Relaxed surfaces of Co4AsGe3 (R3)

Miller indices refer to the conventional cell with roughly a = 6.5 Å, c = 8.0 Å. A slab's termination, or an adsorbate's site, needn't be the most stable one. Unless it was free, the lattice is the bulk crystal's, which may come from another functional.

A (01-12) slab (3 As, 12 Co and 9 Ge atoms, net moment 4.8 μB), relaxed in r2SCAN with the first 13 atoms held:
24
Lattice="4.6149 0 0 0 6.5659 0 0 0 23.2496" pbc="T T F"
As 3.793 6.465 5.721
Ge 2.881 3.768 6.219
Co 1.655 5.793 6.416
Co 2.997 1.589 7.207
Co 0.485 3.409 7.186
Ge 0.757 1.141 7.641
Co 3.99 5.731 7.964
Ge 1.529 4.965 8.548
As 3.816 3.283 9.003
Ge 3.005 0.56 9.542
Co 1.696 2.513 9.542
Co 0.569 0 10.357
Co 2.915 4.909 10.389
Co 3.963 2.434 11.183
Ge 0.783 4.283 11.246
Ge 1.542 1.686 11.75
As 3.872 6.532 12.222
Co 1.753 5.775 12.736
Ge 3.119 3.759 13.26
Co 0.775 3.305 13.55
Co 2.864 1.491 13.594
Co 4.047 5.695 14.312
Ge 0.658 1.147 14.545
Ge 1.661 5.168 15.088

A (01-12) slab (3 As, 12 Co and 9 Ge atoms, net moment 4.8 μB), relaxed in r2SCAN with the first 13 atoms held:
24
Lattice="4.6149 0 0 0 6.5659 0 0 0 23.2496" pbc="T T F"
Ge 1.677 5.154 5.682
Ge 0.68 1.159 6.214
Co 4.066 5.7 6.448
Co 2.888 1.512 7.164
Co 0.785 3.316 7.227
Ge 3.134 3.775 7.545
Co 1.769 5.786 8.027
As 3.89 6.552 8.523
Ge 1.566 1.673 9.003
Co 4.01 2.426 9.601
Ge 0.77 4.333 9.556
Co 0.569 0 10.393
Co 2.915 4.909 10.361
Ge 3.007 0.593 11.229
Co 1.652 2.494 11.239
As 3.789 3.262 11.745
Ge 1.512 4.973 12.198
Co 3.971 5.74 12.791
Ge 0.738 1.147 13.142
Co 2.981 1.594 13.556
Co 0.458 3.42 13.565
Co 1.634 5.793 14.338
Ge 2.861 3.776 14.536
As 3.769 6.459 15.039

A (01-12) slab with H added as an adsorbate (6 As, 24 Co, 18 Ge and 1 H atoms, net moment 9 μB), relaxed in r2SCAN with the first 26 atoms held:
49
Lattice="4.6149 6.5659 0 -4.6149 6.5659 0 0 0 23.2496" pbc="T T F"
As -0.822 6.465 5.721
As 3.793 6.465 5.721
Ge -1.734 3.768 6.219
Ge -1.734 10.334 6.219
Co -2.96 5.793 6.416
Co 1.655 5.793 6.416
Co 0.485 3.409 7.186
Co -1.618 8.155 7.207
Co 2.997 8.155 7.207
Co 0.485 9.975 7.186
Ge 0.757 1.141 7.641
Ge 0.757 7.707 7.641
Co -0.625 5.731 7.964
Co 3.99 5.731 7.964
Ge -3.085 4.965 8.548
Ge 1.529 4.965 8.548
As -0.799 3.283 9.003
As -0.799 9.849 9.003
Co 1.696 2.513 9.542
Ge -1.61 7.126 9.542
Ge 3.005 7.126 9.542
Co 1.696 9.079 9.542
Co -1.699 4.909 10.389
Co 2.915 4.909 10.389
Co -4.046 6.566 10.357
Co 0.569 6.566 10.357
Co -0.661 2.426 11.156
Co -0.665 8.984 11.193
Ge 0.803 10.835 11.245
Ge 0.732 4.322 11.251
Ge -3.101 8.277 11.754
Ge 1.57 8.254 11.753
As -0.769 6.56 12.189
As 3.934 6.538 12.279
Co -2.874 5.778 12.741
Co 1.805 5.787 12.743
Ge -1.561 10.328 13.115
Co 0.675 3.399 13.519
Ge -1.626 3.847 13.49
Co 0.654 9.831 13.504
Co -1.809 8.046 13.606
Co 2.925 8.112 13.591
Co -0.473 5.791 14.276
Co -0.439 12.179 14.398
Ge 0.758 7.734 14.521
Ge 0.517 1.354 14.613
H 0.347 10.704 14.813
Ge 1.674 5.091 15.093
Ge -2.61 6.021 15.205

A (01-12) slab with H added as an adsorbate (6 As, 24 Co, 18 Ge and 1 H atoms, net moment 10 μB), relaxed in r2SCAN with the first 26 atoms held:
49
Lattice="4.6149 6.5659 0 -4.6149 6.5659 0 0 0 23.2496" pbc="T T F"
Ge -2.938 5.154 5.682
Ge 1.677 5.154 5.682
Ge 0.68 1.159 6.214
Ge 0.68 7.725 6.214
Co -0.549 5.7 6.448
Co -0.549 12.266 6.448
Co 0.785 3.316 7.227
Co -1.726 8.078 7.164
Co 2.888 8.078 7.164
Co 0.785 9.882 7.227
Ge -1.481 3.775 7.545
Ge -1.481 10.341 7.545
Co -2.846 5.786 8.027
Co 1.769 5.786 8.027
As -0.725 6.552 8.523
As 3.89 6.552 8.523
Ge -3.049 8.239 9.003
Ge 1.566 8.239 9.003
Co -0.604 2.426 9.601
Ge 0.77 4.333 9.556
Co -0.604 8.992 9.601
Ge 0.77 10.899 9.556
Co -1.699 4.909 10.361
Co 2.915 4.909 10.361
Co -4.046 6.566 10.393
Co 0.569 6.566 10.393
Co 1.666 2.474 11.238
Ge -1.595 7.147 11.241
Ge 2.993 7.173 11.211
Co 1.615 9.07 11.265
As -0.83 3.252 11.749
As -0.833 9.831 11.742
Ge -3.106 4.955 12.201
Ge 1.517 5.003 12.189
Co -0.655 5.708 12.817
Co 3.949 5.76 12.78
Ge 0.733 1.098 13.111
Ge 0.719 7.72 13.189
Co 0.539 3.391 13.532
Co 2.971 8.208 13.531
Co -1.666 8.125 13.573
Co 0.421 10.011 13.6
Co 1.642 5.777 14.349
Co -3.025 5.682 14.397
Ge -1.807 10.304 14.518
Ge -1.547 3.818 14.582
H 0.723 10.86 14.919
As 3.721 6.559 15.032
As -0.871 6.45 15.078

A (01-12) slab with H added as an adsorbate (6 As, 24 Co, 18 Ge and 1 H atoms, net moment 9.3 μB), relaxed in r2SCAN with the first 26 atoms held:
49
Lattice="4.6149 6.5659 0 -4.6149 6.5659 0 0 0 23.2496" pbc="T T F"
As -0.822 6.465 5.721
As 3.793 6.465 5.721
Ge -1.734 3.768 6.219
Ge -1.734 10.334 6.219
Co -2.96 5.793 6.416
Co 1.655 5.793 6.416
Co 0.485 3.409 7.186
Co -1.618 8.155 7.207
Co 2.997 8.155 7.207
Co 0.485 9.975 7.186
Ge 0.757 1.141 7.641
Ge 0.757 7.707 7.641
Co -0.625 5.731 7.964
Co 3.99 5.731 7.964
Ge -3.085 4.965 8.548
Ge 1.529 4.965 8.548
As -0.799 3.283 9.003
As -0.799 9.849 9.003
Co 1.696 2.513 9.542
Ge -1.61 7.126 9.542
Ge 3.005 7.126 9.542
Co 1.696 9.079 9.542
Co -1.699 4.909 10.389
Co 2.915 4.909 10.389
Co -4.046 6.566 10.357
Co 0.569 6.566 10.357
Co -0.641 2.447 11.186
Ge 0.777 4.296 11.234
Co -0.647 9.009 11.173
Ge 0.786 10.859 11.232
Ge -3.07 8.258 11.744
Ge 1.539 8.261 11.745
As -0.74 6.545 12.225
As 3.875 6.553 12.22
Co -2.873 5.782 12.74
Co 1.754 5.784 12.738
Ge -1.491 10.332 13.147
Ge -1.505 3.772 13.208
Co 0.768 3.309 13.549
Co 0.759 9.89 13.54
Co -1.739 8.07 13.577
Co 2.868 8.072 13.578
Co -0.614 5.723 14.342
Co -0.579 12.258 14.333
Ge 0.682 1.141 14.528
Ge 0.68 7.731 14.539
Ge 1.527 5.051 15.016
Ge -2.985 5.114 15.087
H 3.091 5.374 15.672

A (01-12) slab (6 As, 24 Co and 18 Ge atoms, net moment 13.1 μB), relaxed in r2SCAN with the first 26 atoms held:
48
Lattice="4.6149 6.5659 0 -4.6149 6.5659 0 0 0 23.2496" pbc="T T F"
As -0.822 6.465 5.721
As 3.793 6.465 5.721
Ge -1.734 3.768 6.219
Ge -1.734 10.334 6.219
Co -2.96 5.793 6.416
Co 1.655 5.793 6.416
Co 0.485 3.409 7.186
Co -1.618 8.155 7.207
Co 2.997 8.155 7.207
Co 0.485 9.975 7.186
Ge 0.757 1.141 7.641
Ge 0.757 7.707 7.641
Co -0.625 5.731 7.964
Co 3.99 5.731 7.964
Ge -3.085 4.965 8.548
Ge 1.529 4.965 8.548
As -0.799 3.283 9.003
As -0.799 9.849 9.003
Co 1.696 2.513 9.542
Ge -1.61 7.126 9.542
Ge 3.005 7.126 9.542
Co 1.696 9.079 9.542
Co -1.699 4.909 10.389
Co 2.915 4.909 10.389
Co -4.046 6.566 10.357
Co 0.569 6.566 10.357
Co -0.659 2.429 11.174
Co -0.652 8.97 11.183
Ge 0.773 10.854 11.231
Ge 0.778 4.283 11.27
Ge 1.571 8.241 11.75
Ge -3.087 8.262 11.772
As -0.749 6.547 12.222
As 3.898 6.533 12.251
Co -2.868 5.758 12.724
Co 1.767 5.788 12.744
Ge -1.532 3.809 13.255
Ge -1.533 10.322 13.364
Co 0.732 3.367 13.55
Co 0.728 9.832 13.517
Co -1.777 8.036 13.622
Co 2.897 8.1 13.608
Co -0.53 5.734 14.301
Co -0.517 12.26 14.344
Ge 0.56 1.296 14.611
Ge 0.758 7.674 14.569
Ge 1.645 5.13 15.124
Ge -2.783 5.67 15.14

A (01-12) slab with S added as an adsorbate (6 As, 24 Co, 18 Ge and 1 S atoms, net moment 11.8 μB), relaxed in r2SCAN with the first 26 atoms held:
49
Lattice="4.6149 6.5659 0 -4.6149 6.5659 0 0 0 23.2496" pbc="T T F"
As -0.822 6.465 5.721
As 3.793 6.465 5.721
Ge -1.734 3.768 6.219
Ge -1.734 10.334 6.219
Co -2.96 5.793 6.416
Co 1.655 5.793 6.416
Co 0.485 3.409 7.186
Co -1.618 8.155 7.207
Co 2.997 8.155 7.207
Co 0.485 9.975 7.186
Ge 0.757 1.141 7.641
Ge 0.757 7.707 7.641
Co -0.625 5.731 7.964
Co 3.99 5.731 7.964
Ge -3.085 4.965 8.548
Ge 1.529 4.965 8.548
As -0.799 3.283 9.003
As -0.799 9.849 9.003
Co 1.696 2.513 9.542
Ge -1.61 7.126 9.542
Ge 3.005 7.126 9.542
Co 1.696 9.079 9.542
Co -1.699 4.909 10.389
Co 2.915 4.909 10.389
Co -4.046 6.566 10.357
Co 0.569 6.566 10.357
Co -0.675 2.433 11.175
Ge 0.729 4.304 11.248
Co -0.644 9.007 11.198
Ge 0.817 10.853 11.272
Ge 1.561 8.249 11.758
Ge -3.104 8.255 11.781
As 3.902 6.548 12.244
As -0.767 6.55 12.182
Co 1.769 5.791 12.705
Co -2.893 5.816 12.776
Ge -1.572 10.329 13.081
Ge -1.58 3.835 13.356
Co 0.699 3.323 13.525
Co -1.743 8.06 13.642
Co 2.906 8.102 13.586
Co 0.664 9.909 13.663
Co -0.472 5.76 14.236
Co 3.93 5.635 14.343
Ge 0.806 7.673 14.528
Ge 0.485 1.269 14.666
Ge 1.612 5.024 15.045
Ge -2.478 6.032 15.32
S 0.527 10.951 15.652

A (01-12) slab with S added as an adsorbate (6 As, 24 Co, 18 Ge and 1 S atoms, net moment 12.4 μB), relaxed in r2SCAN with the first 26 atoms held:
49
Lattice="4.6149 6.5659 0 -4.6149 6.5659 0 0 0 23.2496" pbc="T T F"
Ge -2.938 5.154 5.682
Ge 1.677 5.154 5.682
Ge 0.68 1.159 6.214
Ge 0.68 7.725 6.214
Co -0.549 5.7 6.448
Co -0.549 12.266 6.448
Co 0.785 3.316 7.227
Co -1.726 8.078 7.164
Co 2.888 8.078 7.164
Co 0.785 9.882 7.227
Ge -1.481 3.775 7.545
Ge -1.481 10.341 7.545
Co -2.846 5.786 8.027
Co 1.769 5.786 8.027
As -0.725 6.552 8.523
As 3.89 6.552 8.523
Ge -3.049 8.239 9.003
Ge 1.566 8.239 9.003
Co -0.604 2.426 9.601
Ge 0.77 4.333 9.556
Co -0.604 8.992 9.601
Ge 0.77 10.899 9.556
Co -1.699 4.909 10.361
Co 2.915 4.909 10.361
Co -4.046 6.566 10.393
Co 0.569 6.566 10.393
Ge -1.642 7.175 11.195
Ge 3.047 7.165 11.226
Co 1.678 9.079 11.194
Co 1.578 2.514 11.286
As -0.799 3.285 11.782
As -0.867 9.822 11.768
Ge -3.122 5.017 12.201
Ge 1.561 4.955 12.264
Co -0.67 5.706 12.739
Co 3.957 5.744 12.818
Ge 0.737 7.647 12.983
Ge 0.714 1.2 13.228
Co -1.594 8.111 13.451
Co 2.931 8.169 13.546
Co 0.523 9.931 13.545
Co 0.401 3.489 13.719
Co -3.011 5.806 14.358
Co 1.54 5.841 14.402
Ge -1.861 3.755 14.536
Ge -1.335 9.854 14.92
As -0.888 6.497 14.99
As 3.687 6.523 15.029
S 1.325 4.044 15.697

A (01-12) slab with S added as an adsorbate (6 As, 24 Co, 18 Ge and 1 S atoms, net moment 9.2 μB), relaxed in r2SCAN with the first 26 atoms held:
49
Lattice="4.6149 6.5659 0 -4.6149 6.5659 0 0 0 23.2496" pbc="T T F"
As -0.822 6.465 5.721
As 3.793 6.465 5.721
Ge -1.734 3.768 6.219
Ge -1.734 10.334 6.219
Co -2.96 5.793 6.416
Co 1.655 5.793 6.416
Co 0.485 3.409 7.186
Co -1.618 8.155 7.207
Co 2.997 8.155 7.207
Co 0.485 9.975 7.186
Ge 0.757 1.141 7.641
Ge 0.757 7.707 7.641
Co -0.625 5.731 7.964
Co 3.99 5.731 7.964
Ge -3.085 4.965 8.548
Ge 1.529 4.965 8.548
As -0.799 3.283 9.003
As -0.799 9.849 9.003
Co 1.696 2.513 9.542
Ge -1.61 7.126 9.542
Ge 3.005 7.126 9.542
Co 1.696 9.079 9.542
Co -1.699 4.909 10.389
Co 2.915 4.909 10.389
Co -4.046 6.566 10.357
Co 0.569 6.566 10.357
Co -0.648 2.428 11.174
Ge 0.794 4.281 11.235
Co -0.702 8.999 11.215
Ge 0.759 10.867 11.194
Ge -3.068 8.238 11.781
Ge 1.512 8.267 11.751
As 3.848 6.51 12.209
As -0.694 6.564 12.285
Co -2.884 5.812 12.702
Co 1.711 5.785 12.755
Ge -1.512 3.818 13.06
Ge -1.548 10.298 13.231
Co 0.742 9.947 13.426
Co 0.702 3.292 13.524
Co 2.918 8.113 13.543
Co -1.747 8.023 13.714
Co 3.987 5.687 14.323
Co -0.674 5.641 14.385
Ge 0.594 1.148 14.522
Ge 1.024 8.157 14.835
Ge -3.064 5.027 15.021
Ge 1.555 4.99 15.057
S -0.856 7.382 15.723

A (01-12) slab (6 As, 24 Co and 18 Ge atoms, net moment 9.5 μB), relaxed in r2SCAN with the first 26 atoms held:
48
Lattice="4.6149 6.5659 0 -4.6149 6.5659 0 0 0 23.2496" pbc="T T F"
As -0.822 6.465 5.721
As 3.793 6.465 5.721
Ge -1.734 3.768 6.219
Ge -1.734 10.334 6.219
Co -2.96 5.793 6.416
Co 1.655 5.793 6.416
Co 0.485 3.409 7.186
Co -1.618 8.155 7.207
Co 2.997 8.155 7.207
Co 0.485 9.975 7.186
Ge 0.757 1.141 7.641
Ge 0.757 7.707 7.641
Co -0.625 5.731 7.964
Co 3.99 5.731 7.964
Ge -3.085 4.965 8.548
Ge 1.529 4.965 8.548
As -0.799 3.283 9.003
As -0.799 9.849 9.003
Co 1.696 2.513 9.542
Ge -1.61 7.126 9.542
Ge 3.005 7.126 9.542
Co 1.696 9.079 9.542
Co -1.699 4.909 10.389
Co 2.915 4.909 10.389
Co -4.046 6.566 10.357
Co 0.569 6.566 10.357
Co -0.651 2.435 11.183
Ge 0.783 4.283 11.245
Co -0.653 9.001 11.183
Ge 0.783 10.85 11.245
Ge -3.074 8.251 11.75
Ge 1.54 8.253 11.75
As -0.742 6.533 12.222
As 3.872 6.533 12.222
Co -2.862 5.775 12.737
Co 1.752 5.775 12.736
Ge -1.498 3.758 13.264
Ge -1.498 10.325 13.26
Co 0.773 3.304 13.549
Co 0.772 9.871 13.548
Co -1.75 8.058 13.594
Co 2.865 8.058 13.592
Co -0.57 5.697 14.312
Co -0.571 12.261 14.312
Ge 0.661 1.145 14.546
Ge 0.659 7.714 14.546
Ge -2.959 5.163 15.089
Ge 1.656 5.165 15.089
